Relaxed structures from a DFT study of gaseous Mg(NMe2)2; name: bis(dimethylamido)magnesium

They can include metastable forms and fragments. An ion may have rearranged or come apart. Learned potentials proposed many of the starting structures.

The neutral form of Mg(NMe2)2 (4 C, 12 H, 1 Mg and 2 N atoms, singlet), relaxed in ωB97X-D3(BJ):
19
pbc="F F F"
Mg -0.001 0 0
C -0.508 -0.299 -2.908
N 0.43 -0.368 -1.808
C 1.745 -0.756 -2.274
H -1.515 -0.004 -2.56
H -0.62 -1.274 -3.431
H -0.204 0.44 -3.679
H 2.161 -0.039 -3.014
H 1.743 -1.752 -2.766
H 2.466 -0.811 -1.439
C -0.905 -0.618 2.756
N -0.431 0.368 1.808
C -0.331 1.673 2.426
H -0.23 -0.723 3.632
H -0.985 -1.617 2.29
H -1.91 -0.368 3.159
H -1.308 2.034 2.814
H 0.373 1.682 3.286
H 0.03 2.431 1.708

The cation of Mg(NMe2)2 (4 C, 12 H, 1 Mg and 2 N atoms, charge +1, doublet), relaxed in ωB97X-D3(BJ):
19
pbc="F F F"
Mg 0.016 -0.019 -0.076
C -0.506 -0.292 -2.948
N 0.439 -0.378 -1.843
C 1.76 -0.784 -2.303
H -1.508 0.016 -2.599
H -0.623 -1.264 -3.463
H -0.183 0.447 -3.706
H 2.178 -0.065 -3.034
H 1.737 -1.776 -2.792
H 2.477 -0.85 -1.465
C -0.905 -0.631 2.807
N -0.452 0.386 1.888
C -0.352 1.709 2.454
H -0.255 -0.651 3.701
H -0.916 -1.625 2.339
H -1.924 -0.383 3.16
H -1.322 2.008 2.893
H 0.383 1.704 3.282
H -0.044 2.449 1.703

The anion of Mg(NMe2)2 (4 C, 12 H, 1 Mg and 2 N atoms, charge -1, doublet), relaxed in ωB97X-D3(BJ):
19
pbc="F F F"
Mg 1.347 0.203 0.433
C -0.257 -1.016 -1.784
N 0.927 -0.279 -1.436
C 1.736 -0.043 -2.597
H -0.863 -1.235 -0.888
H -0.032 -1.997 -2.273
H -0.922 -0.471 -2.501
H 1.215 0.563 -3.381
H 2.055 -0.985 -3.11
H 2.659 0.503 -2.331
C -1.491 0.748 1.222
N -0.175 0.393 1.677
C -0.146 0.286 3.107
H -2.269 -0.016 1.479
H -1.511 0.87 0.125
H -1.861 1.708 1.663
H -0.446 1.232 3.625
H -0.833 -0.503 3.504
H 0.87 0.037 3.464
